Relaxed structures: Fd-3m La2Hf2O7(110) on F-43m GaN(110)

1 cell of La2Hf2O7(110) on 6 of GaN(110), with [1-10] along [1-1-1]; the film is strained by +2.6% and +2.6% in the plane and −1.7% along its normal. The learned potential PET-MAD placed the film on the substrate, for up to three pairs of terminations. DFT then relaxed up to 6 Å on each side of the interface, with the rest of the substrate held and the rest of the film rigid, and the same atoms of each slab alone.

The strained slab of Fd-3m La2Hf2O7(110) alone (20 Hf, 20 La and 70 O atoms), relaxed in r2SCAN+rVV10:
110
Lattice="6.359 4.4965 0 -6.359 8.993 0 0 0 33.6" pbc="T T F"
O -3.7 6.163 7.319
O -1.019 8.194 7.296
La 1.867 8.401 7.522
Hf -1.633 6.314 7.63
O -2.032 4.137 7.827
O 0.421 5.898 7.847
O 2.729 6.85 9.213
La -1.538 9.501 9.242
La -4.751 7.268 9.307
O 0.935 9.395 9.306
O -0.84 11.881 9.304
Hf 1.413 5.203 9.446
O -2.055 6.846 9.428
O -3.849 9.39 9.359
Hf -1.62 3.018 9.465
O 0.386 3.418 9.47
O 2.763 4.136 10.616
O 5.273 5.899 10.623
La 1.59 1.75 10.91
O -2.151 4.166 10.948
Hf 4.845 3.837 10.989
O 0.519 6.063 10.951
Hf -1.629 6.253 11.338
La 1.523 8.514 11.315
O 0.51 12.745 11.541
O -3.667 6.395 11.559
O -1.08 8.223 11.556
O -2.125 10.909 11.551
O 0.822 2.796 13.001
O 4.285 4.635 12.999
La -1.547 2.721 13.096
La 1.694 4.999 13.091
O -1.041 5.422 13.081
O 2.445 7.243 13.085
Hf -4.778 7.358 13.065
O -3.632 9.085 13.131
Hf -1.624 9.592 13.059
O 0.509 9.973 13.056
O -3.662 6.383 14.584
O -1.077 8.214 14.583
O -2.077 10.895 14.583
O 0.507 12.723 14.585
La 1.601 1.683 14.921
Hf 4.784 3.932 14.923
Hf -1.578 6.183 14.921
La 1.602 8.429 14.92
O -2.078 4.148 15.258
O 2.7 4.139 15.262
O 0.507 5.978 15.259
O 5.284 5.967 15.261
Hf -1.578 2.811 16.787
O 0.512 3.226 16.786
Hf 1.602 5.056 16.788
O -2.088 6.907 16.788
O 2.692 6.889 16.792
La -4.756 7.304 16.788
O -3.946 9.533 16.788
La -1.576 9.552 16.788
O 0.795 9.575 16.787
O -1.063 12.197 16.788
O 2.698 4.135 18.317
O -2.078 4.15 18.316
O 0.507 5.979 18.318
O 5.282 5.966 18.316
La 1.602 1.684 18.653
Hf 4.781 3.935 18.654
Hf -1.575 6.18 18.656
La 1.601 8.428 18.654
O -3.659 6.387 18.995
O -1.075 8.215 18.993
O -2.078 10.893 18.991
O 0.507 12.723 18.992
La -1.576 2.808 20.521
O 0.795 2.83 20.52
O 4.271 4.659 20.521
La 1.603 5.056 20.521
O -1.063 5.452 20.52
Hf -4.757 7.305 20.52
O 2.413 7.284 20.521
O -3.667 9.137 20.525
Hf -1.578 9.556 20.52
O 0.512 9.971 20.519
O -3.669 6.361 22.024
O -1.05 8.214 22.025
O -2.084 10.905 22.012
O 0.509 12.708 22.032
Hf -1.636 6.26 22.287
La 1.506 8.528 22.289
Hf 4.829 3.85 22.534
La 1.617 1.718 22.586
O -2.133 4.169 22.644
O 0.511 6.054 22.646
O 2.749 4.14 22.917
O 5.278 5.914 22.908
Hf -1.602 3.007 24.124
O 0.404 3.398 24.118
Hf 1.416 5.188 24.15
O -2.075 6.878 24.165
O -3.852 9.398 24.18
La -4.803 7.306 24.283
O 0.94 9.402 24.292
O -0.86 11.919 24.263
O 2.751 6.823 24.383
La -1.554 9.54 24.372
O -2.042 4.157 25.739
O 0.394 5.901 25.727
Hf -1.64 6.337 25.962
La 1.907 8.436 26.066
O -3.712 6.167 26.281
O -1.064 8.229 26.302
